Relaxed structures from a DFT study of Mg on Al's site in Al7BN8 (Cm)

They can include metastable forms and reference structures, such as a clean host or a free molecule. Learned potentials proposed many of the starting structures, and made any amorphous part.

A periodic cell (Al104B15MgN120, atomic moments summing to 0.6 μB), relaxed in r2SCAN:
240
Lattice="9.7746 -9.1373 5.2844 -9.7746 -9.1373 -5.2844 4.8652 -9.1373 -10.5552" pbc="T T T"
N -1.63 -16.426 -13.196
Al 0.068 -22.857 -13.14
Al 0.065 -19.776 -13.127
Al -4.805 -16.741 -13.132
Al 0.068 -13.672 -13.142
N -1.892 -19.694 -13.014
N 0.802 -21.315 -12.29
N 0.637 -18.245 -12.29
N -4.225 -15.225 -12.263
N 0.873 -15.175 -12.278
Al -2.392 -15.072 -12.238
B -2.579 -18.696 -12.056
N 2.966 -21.314 -10.678
N -1.938 -18.339 -10.698
N 2.984 -15.223 -10.668
N -1.914 -12.171 -10.678
Al -0.01 -18.279 -10.575
Al -4.898 -15.222 -10.552
Al -0.014 -12.176 -10.56
N 3.111 -24.348 -10.54
Al 0.12 -21.328 -10.531
N 3.118 -18.269 -10.538
N -1.76 -15.212 -10.518
Al 0.122 -15.218 -10.544
N 3.128 -12.183 -10.533
N 0.586 -16.78 -9.651
Al -2.41 -16.714 -9.658
Al 2.478 -10.692 -9.654
N 5.354 -25.924 -9.621
Al 2.485 -22.872 -9.643
N 5.49 -22.814 -9.633
N 0.598 -19.769 -9.643
Al 2.486 -19.762 -9.648
N 5.483 -19.817 -9.635
Al 2.481 -16.779 -9.649
N -4.282 -16.731 -9.641
N 5.489 -16.728 -9.632
N -4.275 -13.725 -9.636
Al -2.395 -13.719 -9.626
N 0.604 -13.675 -9.635
Al 2.486 -13.67 -9.645
N 5.49 -13.734 -9.63
N 0.602 -10.685 -9.636
N 5.483 -10.643 -9.632
Al 4.95 -22.853 -7.859
Al 0.078 -19.807 -7.855
Al 4.948 -19.781 -7.857
Al 9.835 -19.797 -7.855
Al 4.948 -16.765 -7.856
Al 0.064 -16.741 -7.863
Al 9.837 -16.738 -7.855
Al -4.815 -13.687 -7.857
Al 0.069 -13.715 -7.857
Al 4.942 -13.71 -7.856
Al -4.818 -10.666 -7.86
Al 4.921 -10.71 -7.875
Al 0.068 -10.648 -7.859
N 3.037 -22.971 -7.798
N 7.923 -22.622 -7.805
N 7.916 -19.891 -7.798
N 3.029 -19.67 -7.805
N 3.029 -16.875 -7.807
N -1.853 -16.633 -7.816
N 7.918 -16.623 -7.796
N 7.923 -13.851 -7.802
N -1.848 -13.825 -7.792
N 3.029 -13.581 -7.8
N -6.733 -10.804 -7.825
N 3.024 -10.785 -7.802
N -1.844 -10.536 -7.804
N 3.044 -7.494 -7.768
N 0.661 -21.32 -6.995
Al 2.502 -21.322 -6.983
N 5.7 -21.31 -7.013
B 7.336 -21.282 -7.006
N 10.429 -21.303 -6.988
N 0.818 -18.271 -7.018
B 2.45 -18.273 -6.998
N 5.537 -18.272 -6.99
Al 7.379 -18.262 -6.973
N 10.585 -18.268 -7.014
N -4.063 -15.226 -7.02
B -2.435 -15.223 -6.999
N 0.652 -15.231 -6.999
Al 2.492 -15.232 -6.983
N 5.704 -15.235 -7.01
B 7.337 -15.246 -6.993
N 10.424 -15.228 -6.991
Al 7.368 -12.263 -6.958
B -7.312 -12.182 -7.008
N -4.227 -12.177 -6.993
Al -2.388 -12.175 -6.98
N 0.816 -12.182 -7.014
B 2.442 -12.184 -6.997
N 5.532 -12.199 -6.987
N 5.732 -9.206 -6.972
N -4.044 -9.138 -7.026
B -2.428 -9.138 -7.006
N 0.656 -9.14 -6.992
Al 2.49 -9.138 -6.978
N 2.977 -18.274 -5.407
N 12.732 -18.288 -5.406
N -1.906 -15.229 -5.406
N 7.872 -15.238 -5.395
N -6.791 -12.203 -5.394
N 2.973 -12.179 -5.407
N -1.895 -9.143 -5.404
N 2.981 -6.091 -5.39
N 3.139 -21.32 -5.261
Al 5.015 -21.313 -5.255
Al 0.133 -18.271 -5.255
Al 4.877 -18.273 -5.274
N 8.026 -18.27 -5.251
Al 9.907 -18.268 -5.251
Al 14.633 -18.275 -5.272
Al -0.006 -15.23 -5.278
N 3.134 -15.229 -5.262
Al 5.011 -15.235 -5.253
Al 9.778 -15.238 -5.269
Al -4.892 -12.176 -5.277
N -1.752 -12.178 -5.256
Al 0.122 -12.181 -5.257
Al 4.867 -12.195 -5.27
N -6.579 -9.241 -5.311
Al -4.75 -9.142 -5.268
Al -0.002 -9.14 -5.278
Al 0.14 -6.087 -5.259
N 8.013 -12.204 -5.24
N 3.125 -9.142 -5.249
Al 4.982 -9.147 -5.213
Mg -7.275 -7.618 -4.45
N 0.615 -19.822 -4.363
Al 2.496 -19.831 -4.372
N 5.5 -19.768 -4.354
Al 7.38 -19.757 -4.361
Al -2.382 -16.783 -4.364
N 5.504 -16.78 -4.359
Al 7.383 -16.787 -4.359
N 0.617 -16.723 -4.358
Al 2.5 -16.72 -4.361
Al 12.309 -16.72 -4.356
N -4.268 -13.678 -4.363
Al -2.388 -13.671 -4.371
N 0.606 -13.729 -4.363
Al 2.486 -13.734 -4.382
N 5.504 -13.685 -4.359
Al 7.383 -13.7 -4.35
Al -2.389 -10.69 -4.364
Al -7.28 -10.63 -4.388
N 0.61 -10.636 -4.355
Al 2.485 -10.633 -4.36
N -4.227 -7.576 -4.407
Al -2.36 -7.579 -4.393
N 0.613 -7.639 -4.358
Al 2.491 -7.644 -4.362
N 0.625 -4.54 -4.36
Al 2.503 -4.531 -4.364
N 10.409 -16.728 -4.349
N 10.379 -13.732 -4.348
N -4.269 -10.688 -4.342
N 5.493 -10.7 -4.341
Al 7.369 -10.749 -4.306
Al 0.092 -16.757 -2.572
Al 9.856 -16.763 -2.578
Al 4.962 -16.743 -2.579
N 3.043 -13.792 -2.563
Al 0.074 -13.691 -2.579
Al 4.957 -13.715 -2.583
Al 9.85 -13.697 -2.569
Al 0.074 -10.668 -2.576
Al 4.952 -10.653 -2.56
Al 0.077 -7.599 -2.58
Al 4.96 -7.623 -2.571
Al -4.67 -7.545 -2.613
Al 0.092 -4.575 -2.582
N -1.833 -16.873 -2.523
N 7.94 -16.876 -2.52
N 3.054 -16.639 -2.534
N -1.846 -13.572 -2.526
N 7.933 -13.581 -2.512
N -1.844 -10.78 -2.52
N 7.935 -10.788 -2.5
N 3.04 -10.523 -2.523
N 3.045 -7.737 -2.523
N -1.841 -7.481 -2.529
N -1.816 -4.679 -2.523
N 3.046 -4.447 -2.52
N 0.672 -18.275 -1.714
Al 2.52 -18.289 -1.706
Al -2.375 -15.226 -1.708
N 0.824 -15.214 -1.735
B 2.47 -15.166 -1.708
N 5.562 -15.225 -1.734
Al 7.396 -15.231 -1.702
N 10.603 -15.23 -1.73
B 12.231 -15.235 -1.705
B -2.426 -12.181 -1.72
N 0.662 -12.178 -1.715
Al 2.504 -12.171 -1.708
N 5.716 -12.185 -1.73
B 7.345 -12.191 -1.701
Al -2.374 -9.129 -1.711
N 0.826 -9.132 -1.736
B 2.458 -9.132 -1.718
N 5.55 -9.137 -1.713
Al 7.39 -9.135 -1.695
B -2.398 -6.054 -1.71
N 0.669 -6.091 -1.714
Al 2.509 -6.092 -1.703
Al -2.37 -3.036 -1.707
N 0.834 -3.043 -1.736
N 3.02 -15.092 -0.232
N 7.875 -12.183 -0.114
N 2.989 -9.127 -0.123
Al 0.125 -15.232 0.029
Al 4.882 -15.213 -0.023
N 8.043 -15.218 0.019
Al 0.003 -12.182 0.002
Al 5.019 -12.179 0.027
Al 9.774 -12.182 0.007
N 3.145 -12.145 0.015
Al 0.134 -9.134 0.02
Al 4.889 -9.134 0.006
N 8.03 -9.134 0.026
Al 0.011 -6.093 0.004
N 3.146 -6.098 0.022
Al 5.023 -6.09 0.025
Al 0.14 -3.052 0.017
N 5.513 -13.727 0.924
Al 7.393 -13.737 0.919
Al 2.511 -13.65 0.885
Al 2.5 -10.674 0.913
N 5.511 -10.63 0.922
Al 7.392 -10.625 0.917
Al 2.505 -7.583 0.914
N 5.51 -7.637 0.922
Al 2.504 -4.611 0.909
Al 9.859 -10.643 2.703
N 7.94 -10.531 2.757
B 7.351 -9.136 3.563

A periodic cell (Al104B15MgN120, charge +2, atomic moments summing to 0.7 μB), relaxed in r2SCAN:
240
Lattice="9.7746 -9.1373 5.2844 -9.7746 -9.1373 -5.2844 4.8652 -9.1373 -10.5552" pbc="T T T"
N -1.454 -15.892 -13.585
Al 0.082 -19.767 -13.14
Al -4.844 -16.726 -13.137
Al 0.093 -13.618 -13.105
N -1.882 -19.674 -13.036
N 0.808 -21.304 -12.299
N 0.614 -18.209 -12.314
N -4.201 -15.222 -12.294
N 0.896 -15.143 -12.276
Al -2.39 -14.952 -12.244
B -2.58 -18.713 -12.054
N 2.972 -21.311 -10.685
N -1.934 -18.335 -10.717
N 2.999 -15.21 -10.672
N 3.132 -24.336 -10.566
Al -0.004 -18.27 -10.585
Al -4.889 -15.217 -10.566
N -1.737 -15.225 -10.566
N -1.906 -12.125 -10.633
Al 0.12 -21.321 -10.542
N 3.122 -18.269 -10.548
Al 0.149 -15.205 -10.544
N 3.147 -12.163 -10.532
Al -0.007 -12.145 -10.547
Al 2.477 -22.865 -9.658
N 0.597 -19.762 -9.661
Al 2.485 -19.756 -9.655
N 0.595 -16.774 -9.665
Al 2.491 -16.773 -9.662
N -4.273 -16.724 -9.658
Al -2.404 -16.71 -9.673
N -4.259 -13.724 -9.656
Al 2.498 -13.654 -9.653
Al 2.478 -10.679 -9.659
N 5.511 -10.628 -9.651
N 5.344 -25.921 -9.637
N 5.52 -22.823 -9.64
N 5.502 -19.824 -9.64
N 5.498 -16.728 -9.643
Al -2.377 -13.709 -9.639
N 0.613 -13.658 -9.645
N 5.504 -13.727 -9.641
N 0.611 -10.655 -9.634
Al 4.932 -22.832 -7.856
Al 0.078 -19.803 -7.871
Al 4.954 -19.764 -7.858
Al 9.844 -19.766 -7.852
Al 4.951 -16.756 -7.87
Al 0.069 -16.736 -7.88
Al 9.834 -16.722 -7.864
Al -4.805 -13.687 -7.875
Al 0.075 -13.706 -7.869
Al 4.951 -13.703 -7.872
Al -4.811 -10.665 -7.872
Al 4.932 -10.71 -7.895
Al 0.071 -10.634 -7.866
N 3.036 -22.965 -7.815
N 7.928 -19.837 -7.795
N 3.033 -19.659 -7.817
N 3.033 -16.872 -7.822
N -1.846 -16.632 -7.835
N 7.919 -16.599 -7.803
N -1.841 -13.827 -7.808
N 7.931 -13.839 -7.817
N 3.038 -13.568 -7.809
N -6.726 -10.784 -7.843
N 3.039 -10.776 -7.814
N -1.841 -10.517 -7.803
N 3.035 -7.484 -7.782
N 7.935 -22.461 -7.668
N 0.664 -21.315 -7.014
Al 2.505 -21.312 -6.996
N 5.697 -21.287 -7.012
N 10.454 -21.255 -6.967
B 7.359 -21.214 -6.954
N 0.821 -18.267 -7.035
B 2.453 -18.273 -7.027
N 5.54 -18.251 -6.994
Al 7.381 -18.227 -6.973
N 10.593 -18.242 -7.017
N -4.058 -15.224 -7.035
B -2.433 -15.22 -7.018
N 0.658 -15.225 -7.015
Al 2.497 -15.225 -7.019
N 5.706 -15.224 -7.024
B 7.34 -15.236 -7.011
N 10.421 -15.213 -6.998
Al 7.375 -12.261 -6.973
B -7.303 -12.186 -7.022
N -4.219 -12.175 -7.009
Al -2.38 -12.17 -6.997
N 0.826 -12.172 -7.025
B 2.451 -12.176 -7.019
N 5.542 -12.192 -7
N 5.746 -9.189 -7
N -4.046 -9.131 -7.041
B -2.41 -9.139 -7.017
N 0.666 -9.127 -7.007
Al 2.494 -9.136 -6.988
N 2.989 -18.278 -5.427
N 12.727 -18.271 -5.415
N -1.905 -15.228 -5.421
N 7.862 -15.224 -5.404
N -6.77 -12.214 -5.416
N 2.988 -12.173 -5.418
N -1.859 -9.164 -5.426
N 2.988 -6.088 -5.405
N 3.145 -21.318 -5.274
Al 5.021 -21.301 -5.259
Al 0.125 -18.275 -5.282
Al 4.889 -18.266 -5.28
Al 9.905 -18.247 -5.255
Al -0.014 -15.23 -5.306
N 3.136 -15.227 -5.29
Al 5.016 -15.227 -5.273
Al 9.765 -15.224 -5.281
Al -4.874 -12.19 -5.294
N -1.745 -12.185 -5.271
Al 0.124 -12.177 -5.275
Al 4.882 -12.188 -5.282
N 8.012 -12.198 -5.255
N -6.536 -9.253 -5.342
Al -4.692 -9.158 -5.279
Al 0.025 -9.15 -5.292
N 3.131 -9.143 -5.26
Al 0.157 -6.078 -5.267
N 8.025 -18.243 -5.25
Al 4.988 -9.14 -5.224
Al 2.489 -16.738 -4.457
Al 2.484 -13.722 -4.456
N 0.624 -19.811 -4.376
Al 2.503 -19.832 -4.391
N 5.501 -19.754 -4.358
Al -2.391 -16.777 -4.386
Al 7.379 -16.767 -4.361
N 0.619 -16.723 -4.381
N 10.402 -16.704 -4.356
Al 12.293 -16.703 -4.372
N -4.262 -13.684 -4.374
Al -2.39 -13.674 -4.392
N 0.613 -13.733 -4.38
N 5.49 -13.686 -4.352
Al 7.378 -13.691 -4.36
N 10.375 -13.725 -4.359
Al -7.253 -10.672 -4.423
N -4.255 -10.705 -4.353
Al -2.37 -10.697 -4.374
N 5.5 -10.693 -4.355
N 0.623 -10.645 -4.359
Al 2.497 -10.634 -4.365
N -4.091 -7.649 -4.404
Al -2.253 -7.607 -4.396
N 0.612 -7.64 -4.365
Al 2.497 -7.643 -4.37
N 0.629 -4.528 -4.368
Al 2.509 -4.526 -4.377
Al 7.381 -19.726 -4.349
N 5.491 -16.759 -4.349
Al 7.375 -10.746 -4.315
Mg -7.372 -7.867 -4.333
Al -4.565 -7.499 -2.656
Al 0.057 -16.793 -2.613
Al 9.854 -16.75 -2.583
Al 4.977 -16.728 -2.572
N 3.016 -16.573 -2.567
N 3.012 -13.891 -2.567
Al -4.793 -13.709 -2.598
Al 0.049 -13.663 -2.612
Al 4.968 -13.727 -2.575
Al 9.845 -13.693 -2.58
Al 0.082 -10.663 -2.583
Al 4.955 -10.652 -2.571
Al 0.102 -7.598 -2.575
Al 4.967 -7.623 -2.585
Al 0.119 -4.569 -2.582
N -1.837 -16.857 -2.541
N 7.928 -16.857 -2.519
N -1.847 -13.57 -2.542
N 7.917 -13.582 -2.519
N -1.84 -10.774 -2.524
N 7.931 -10.79 -2.511
N 3.044 -10.568 -2.522
N 3.051 -7.748 -2.532
N -1.815 -7.475 -2.52
N -1.786 -4.662 -2.506
N 3.053 -4.439 -2.534
B 2.335 -15.235 -2.225
N 0.879 -15.229 -1.795
N 0.673 -18.268 -1.723
Al 2.51 -18.297 -1.723
Al -2.386 -15.216 -1.724
N 5.51 -15.221 -1.657
Al 7.39 -15.222 -1.691
N 10.606 -15.22 -1.738
B 12.226 -15.228 -1.713
B -2.423 -12.168 -1.725
N 0.66 -12.189 -1.72
Al 2.491 -12.202 -1.694
N 5.701 -12.189 -1.736
B 7.35 -12.191 -1.71
Al -2.371 -9.12 -1.716
N 0.839 -9.14 -1.738
B 2.464 -9.14 -1.717
N 5.552 -9.138 -1.726
Al 7.391 -9.131 -1.71
N 0.688 -6.086 -1.719
Al 2.524 -6.092 -1.714
B -2.363 -6.031 -1.701
Al -2.349 -3.011 -1.703
N 0.85 -3.033 -1.745
N 7.887 -12.168 -0.13
N 2.998 -9.139 -0.135
Al 0.133 -15.225 0.014
N 8.056 -15.207 0.02
Al 0.005 -12.176 -0.001
N 3.159 -12.217 0.028
Al 5.05 -12.176 0.032
Al 9.787 -12.17 -0.011
Al 0.14 -9.136 0.017
Al 4.897 -9.13 -0.007
N 8.028 -9.127 0.012
Al 0.028 -6.088 -0.003
N 3.155 -6.101 0.01
Al 5.027 -6.091 0.01
Al 0.153 -3.049 0.008
Al 5.085 -15.242 0.128
Al 7.463 -13.71 0.936
Al 2.522 -10.668 0.911
N 5.513 -10.621 0.919
Al 7.396 -10.616 0.908
Al 2.512 -7.583 0.904
N 5.508 -7.633 0.914
Al 2.516 -4.617 0.896
N 3.373 -15.219 1
N 5.59 -13.677 0.966
Al 2.498 -13.534 1.123
Al 9.865 -10.646 2.686
N 7.951 -10.512 2.747
B 7.345 -9.126 3.555
Al 9.741 -9.148 5.262

A periodic cell (Al41B6MgN48, charge +3), relaxed in HSE06:
96
Lattice="9.7657 0 0.0055 4.8829 -9.1373 0.0027 -0.0177 0 -10.5579" pbc="T T T"
Al 10.021 -6.162 -10.477
N 8.008 -3.089 -10.536
Al 9.889 -3.067 -10.544
N 10.56 -7.687 -9.68
Al 12.42 -7.64 -9.687
Al 2.49 -1.553 -9.694
Al 7.359 -1.553 -9.657
Mg 7.193 -7.919 -9.615
N 5.275 -7.666 -9.637
Al 2.514 -4.615 -9.639
N 5.514 -4.586 -9.643
N 10.387 -4.587 -9.596
N 5.481 -1.597 -9.624
N 10.376 -1.515 -9.644
N 8.314 -6.068 -9.467
Al 7.334 -4.357 -9.43
N 8.35 -6.689 -8.346
Al 10.155 -7.543 -7.928
Al 4.934 -4.563 -7.857
Al 4.942 -1.496 -7.854
Al 9.798 -1.543 -7.882
Al 4.899 -7.603 -7.834
N 12.761 -7.466 -7.759
N 3.046 -4.706 -7.801
Al 9.836 -4.488 -7.815
N 7.895 -1.577 -7.798
N 2.987 -1.387 -7.762
N 7.905 -4.186 -7.67
N 10.366 -9.089 -7.013
Al 12.233 -9.125 -6.959
N 5.558 -6.097 -7.018
B 12.246 -6.063 -6.978
N 10.612 -6.017 -6.995
Al 2.49 -3.103 -6.965
N 5.676 -3.013 -7.006
N 10.429 -3.001 -6.967
N 0.855 -0.035 -7.005
Al 7.345 -5.79 -6.946
B 7.331 -2.942 -6.949
B 2.292 -0.444 -6.781
N 2.934 -0.08 -5.45
N 12.729 -6.092 -5.412
N 7.838 -2.995 -5.368
Al 4.857 -6.093 -5.286
N 8 -6.101 -5.298
Al 9.881 -6.092 -5.26
N 3.113 -3.072 -5.252
Al 4.987 -3.045 -5.257
Al 9.736 -3.032 -5.26
Al 4.858 -0.018 -5.292
Al 0.072 -0.019 -5.233
N 7.979 -0.001 -5.248
Al 7.328 -7.618 -4.476
N 5.47 -7.6 -4.386
N 10.331 -7.647 -4.373
Al 12.225 -7.647 -4.372
Al 2.463 -4.556 -4.372
N 5.49 -4.603 -4.375
Al 7.363 -4.569 -4.41
N 10.342 -4.549 -4.354
N 5.459 -1.498 -4.362
Al 2.466 -1.628 -4.321
Al 7.339 -1.48 -4.336
N 10.364 -1.55 -4.344
Al 4.917 -7.681 -2.609
Al 9.826 -7.627 -2.591
N 7.869 -7.465 -2.592
N 7.875 -4.786 -2.552
Al 4.914 -4.551 -2.61
Al 9.826 -4.612 -2.579
Al 4.937 -1.556 -2.583
Al 9.818 -1.541 -2.574
N 12.78 -7.763 -2.535
N 3.008 -4.464 -2.533
N 3.02 -1.702 -2.524
N 7.902 -1.433 -2.513
B 7.2 -6.127 -2.237
N 5.753 -6.122 -1.798
N 5.703 -0.023 -1.77
N 10.378 -6.12 -1.692
Al 12.248 -6.117 -1.735
B 2.441 -3.086 -1.737
N 5.527 -3.076 -1.723
Al 7.354 -3.081 -1.698
N 10.571 -3.081 -1.738
Al 2.493 -0.05 -1.729
N 0.661 -0.021 -1.733
B 7.324 -0.048 -1.739
N 7.863 -0.069 -0.183
N 2.978 -3.1 -0.132
N 3.219 -0.118 -0.054
Al 4.997 -6.101 -0.012
N 12.896 -6.082 -0.017
Al 4.876 -3.071 -0.011
Al 5.069 -0.051 -0.006
Al 9.727 -0.062 -0.039

A periodic cell (Al41B6MgN48, charge +2, net moment 1 μB), relaxed in HSE06:
96
Lattice="9.7657 0 0.0055 4.8829 -9.1373 0.0027 -0.0177 0 -10.5579" pbc="T T T"
Al 5.049 -0.033 -10.552
N 8.01 -3.101 -10.538
Al 9.897 -3.078 -10.537
Al 9.934 -6.139 -10.438
N 10.562 -7.667 -9.676
Al 12.413 -7.626 -9.674
Al 2.49 -1.551 -9.699
Al 7.359 -1.565 -9.658
Mg 7.214 -7.9 -9.583
N 5.279 -7.675 -9.635
N 8.219 -6.11 -9.565
Al 2.524 -4.612 -9.642
N 5.51 -4.571 -9.643
N 10.428 -4.573 -9.594
N 5.48 -1.589 -9.625
N 10.375 -1.518 -9.646
Al 7.351 -4.416 -9.452
N 8.31 -6.761 -8.325
Al 10.064 -7.508 -7.938
Al 4.949 -4.561 -7.857
Al 9.797 -1.551 -7.884
Al 4.944 -1.486 -7.854
Al 4.913 -7.595 -7.835
N 12.789 -7.461 -7.753
N 3.063 -4.701 -7.798
Al 9.833 -4.519 -7.833
N 7.894 -1.571 -7.799
N 2.987 -1.394 -7.761
N 7.902 -4.192 -7.68
N 10.355 -9.069 -7.02
Al 12.222 -9.102 -6.972
N 5.564 -6.09 -7.01
B 12.244 -6.067 -6.969
N 10.652 -6.022 -6.988
Al 7.367 -5.832 -6.987
Al 2.484 -3.112 -6.969
N 5.678 -3.005 -7.004
N 10.421 -3.017 -6.973
B 7.331 -2.947 -6.96
N 0.854 -0.044 -7.002
B 2.29 -0.451 -6.78
N 12.743 -6.092 -5.388
N 7.842 -2.996 -5.369
N 2.937 -0.082 -5.448
Al 4.864 -6.092 -5.289
N 8.008 -6.106 -5.31
Al 9.893 -6.092 -5.269
N 3.112 -3.071 -5.253
Al 4.987 -3.042 -5.258
Al 9.739 -3.039 -5.264
Al 4.864 -0.009 -5.295
N 7.973 0 -5.252
Al 0.067 -0.019 -5.238
Al 7.332 -7.616 -4.48
N 5.472 -7.603 -4.384
N 10.334 -7.643 -4.362
Al 12.228 -7.646 -4.367
Al 2.466 -4.555 -4.368
N 5.49 -4.599 -4.374
Al 7.364 -4.577 -4.43
N 5.459 -1.493 -4.364
N 10.345 -4.552 -4.348
Al 2.464 -1.627 -4.324
N 10.36 -1.551 -4.346
Al 7.34 -1.48 -4.341
Al 4.917 -7.677 -2.606
Al 9.827 -7.617 -2.578
N 7.869 -7.464 -2.598
N 7.876 -4.785 -2.562
Al 4.917 -4.55 -2.606
Al 9.828 -4.614 -2.573
Al 4.939 -1.551 -2.581
Al 9.819 -1.542 -2.572
N 12.778 -7.757 -2.527
N 3.009 -4.464 -2.53
N 3.023 -1.692 -2.529
N 7.903 -1.432 -2.517
B 7.198 -6.125 -2.24
N 5.752 -6.119 -1.801
N 5.701 -0.02 -1.765
N 10.367 -6.113 -1.667
Al 12.236 -6.112 -1.708
B 2.447 -3.084 -1.728
N 5.533 -3.071 -1.727
Al 7.36 -3.082 -1.7
N 10.574 -3.078 -1.738
N 0.658 -0.02 -1.735
Al 2.491 -0.04 -1.72
B 7.322 -0.041 -1.729
N 7.864 -0.068 -0.18
N 2.99 -3.091 -0.144
N 3.215 -0.118 -0.052
Al 5.017 -6.103 0.002
N 12.92 -6.081 -0.013
Al 4.883 -3.067 -0.01
Al 9.732 -0.057 -0.033

A periodic cell (Al41B6MgN48, charge +1), relaxed in HSE06:
96
Lattice="9.7657 0 0.0055 4.8829 -9.1373 0.0027 -0.0177 0 -10.5579" pbc="T T T"
Al 5.031 -6.103 -10.542
N 8.013 -3.095 -10.54
Al 9.9 -3.085 -10.526
Al 5.043 -0.012 -10.539
Al 9.86 -6.119 -10.408
N 10.57 -7.648 -9.674
Al 12.418 -7.614 -9.664
N 8.132 -6.127 -9.725
Al 7.357 -1.57 -9.656
Al 2.487 -1.542 -9.694
Mg 7.232 -7.848 -9.615
N 5.269 -7.687 -9.634
Al 2.536 -4.614 -9.637
N 5.51 -4.554 -9.641
N 10.454 -4.565 -9.585
N 5.479 -1.577 -9.622
N 10.372 -1.52 -9.642
Al 7.377 -4.466 -9.479
N 8.282 -6.833 -8.307
Al 9.999 -7.479 -7.947
Al 4.968 -4.558 -7.856
Al 9.793 -1.562 -7.881
Al 4.942 -1.475 -7.852
Al 4.938 -7.596 -7.836
N 3.082 -4.7 -7.791
Al 9.817 -4.552 -7.842
N 7.891 -1.566 -7.798
N 2.985 -1.405 -7.756
N 12.812 -7.458 -7.744
N 7.893 -4.195 -7.689
N 10.352 -9.053 -7.022
Al 12.217 -9.087 -6.979
N 5.571 -6.085 -7.002
B 12.253 -6.071 -6.964
N 10.681 -6.027 -6.98
Al 7.394 -5.873 -7.033
Al 2.479 -3.123 -6.972
N 5.678 -2.994 -7
B 7.329 -2.953 -6.972
N 10.414 -3.035 -6.976
N 0.849 -0.059 -6.993
B 2.291 -0.448 -6.787
N 12.754 -6.093 -5.371
N 7.843 -2.998 -5.368
N 2.938 -0.083 -5.447
Al 4.872 -6.091 -5.29
N 8.011 -6.106 -5.318
Al 9.898 -6.094 -5.275
N 3.108 -3.073 -5.251
Al 4.985 -3.04 -5.258
Al 9.739 -3.045 -5.267
Al 4.866 -0.003 -5.298
N 12.851 -9.136 -5.248
Al 0.063 -0.021 -5.239
Al 7.336 -7.613 -4.484
N 5.474 -7.606 -4.382
N 10.336 -7.641 -4.354
Al 12.23 -7.643 -4.359
Al 2.469 -4.558 -4.361
N 5.491 -4.594 -4.37
Al 7.365 -4.583 -4.442
N 5.458 -1.491 -4.362
N 10.347 -4.554 -4.343
Al 2.463 -1.625 -4.326
N 10.358 -1.554 -4.345
Al 7.34 -1.482 -4.343
Al 4.916 -7.673 -2.602
Al 9.827 -7.607 -2.567
N 7.869 -7.465 -2.602
N 7.876 -4.783 -2.566
Al 4.917 -4.551 -2.601
Al 9.829 -4.617 -2.566
Al 4.939 -1.544 -2.576
Al 9.818 -1.543 -2.569
N 12.777 -7.754 -2.521
N 3.009 -4.462 -2.524
N 3.022 -1.689 -2.533
N 7.902 -1.433 -2.519
B 7.202 -6.125 -2.232
N 5.752 -6.118 -1.806
N 5.7 -0.016 -1.759
N 10.366 -6.107 -1.65
Al 12.231 -6.109 -1.686
B 2.449 -3.083 -1.719
N 5.532 -3.067 -1.726
Al 7.362 -3.083 -1.697
N 10.574 -3.076 -1.734
N 0.657 -0.02 -1.735
Al 2.492 -0.038 -1.717
B 7.321 -0.038 -1.718
N 7.862 -0.068 -0.179
N 2.994 -3.085 -0.144
N 3.212 -0.128 -0.057
N 12.947 -6.076 -0.009
Al 4.886 -3.059 -0.003
Al 9.732 -0.057 -0.026

A periodic cell (Al41B6MgN48, net moment 1 μB), relaxed in HSE06:
96
Lattice="9.7657 0 0.0055 4.8829 -9.1373 0.0027 -0.0177 0 -10.5579" pbc="T T T"
Al 4.855 -3.051 -10.551
Al 4.993 -6.098 -10.533
N 12.884 -6.077 -10.549
Al 9.879 -3.056 -10.535
N 8.006 -3.017 -10.54
Al 5.013 -0.007 -10.542
Mg 7.353 -7.627 -9.726
N 10.432 -7.585 -9.677
Al 12.319 -7.588 -9.664
Al 7.374 -4.524 -9.68
Al 2.474 -1.499 -9.665
N 5.34 -7.657 -9.624
Al 2.472 -4.618 -9.649
N 10.356 -4.603 -9.627
N 5.491 -4.547 -9.637
N 5.472 -1.56 -9.615
Al 7.35 -1.549 -9.649
N 10.364 -1.51 -9.629
Al 9.982 -7.551 -7.889
N 8.155 -7.275 -7.928
Al 4.962 -4.583 -7.865
Al 9.824 -4.561 -7.856
Al 9.799 -1.57 -7.874
Al 4.961 -7.61 -7.849
N 12.797 -7.485 -7.764
N 3.054 -4.716 -7.803
N 7.904 -4.343 -7.8
N 7.898 -1.624 -7.796
Al 4.946 -1.506 -7.845
N 2.991 -1.419 -7.733
N 10.4 -9.115 -7.005
Al 12.249 -9.128 -6.972
N 5.546 -6.095 -6.981
B 12.239 -6.084 -6.973
N 10.651 -6.05 -6.99
Al 7.376 -5.938 -6.954
Al 2.483 -3.13 -6.966
N 10.415 -3.054 -6.986
N 5.691 -3.037 -7.01
B 7.328 -3.018 -7.01
N 0.846 -0.072 -6.976
B 2.304 -0.43 -6.775
N 12.753 -6.101 -5.381
N 7.846 -3.038 -5.409
N 2.943 -0.075 -5.426
Al 4.877 -6.096 -5.265
Al 9.892 -6.095 -5.26
N 3.123 -3.074 -5.251
Al 5.004 -3.057 -5.254
Al 9.743 -3.058 -5.272
Al 4.869 -0.016 -5.293
N 8.009 -6.085 -5.24
Al 0.094 -0.014 -5.217
N 7.997 -0.007 -5.25
N 10.356 -7.656 -4.372
Al 12.247 -7.653 -4.354
N 5.491 -7.602 -4.357
Al 7.363 -7.586 -4.369
N 5.489 -4.597 -4.351
Al 7.368 -4.588 -4.359
N 10.376 -4.549 -4.357
N 5.477 -1.503 -4.361
Al 7.361 -1.498 -4.359
Al 2.49 -4.559 -4.35
Al 2.476 -1.623 -4.316
N 10.367 -1.566 -4.343
Al 4.966 -7.626 -2.566
Al 9.831 -7.615 -2.581
N 7.917 -4.666 -2.55
Al 4.953 -4.558 -2.568
Al 9.831 -4.584 -2.58
Al 4.951 -1.538 -2.57
Al 9.831 -1.52 -2.56
N 12.808 -7.749 -2.521
N 7.922 -7.509 -2.543
N 3.035 -4.442 -2.514
N 3.034 -1.687 -2.521
N 7.916 -1.394 -2.526
N 5.721 -0.006 -1.75
N 5.711 -6.085 -1.738
N 10.432 -6.098 -1.742
Al 12.265 -6.099 -1.705
B 7.348 -6.037 -1.714
B 2.454 -3.066 -1.713
N 10.592 -3.057 -1.73
N 5.542 -3.045 -1.708
Al 7.383 -3.037 -1.703
N 0.668 -0.009 -1.717
Al 2.515 -0.021 -1.703
B 7.335 -0.009 -1.723
N 7.898 -5.971 -0.238
N 2.973 -3.074 -0.113
N 7.855 -0.022 -0.149
Al 9.763 -6.095 -0.024
N 3.196 -0.108 -0.028
Al 9.752 -0.012 0.001
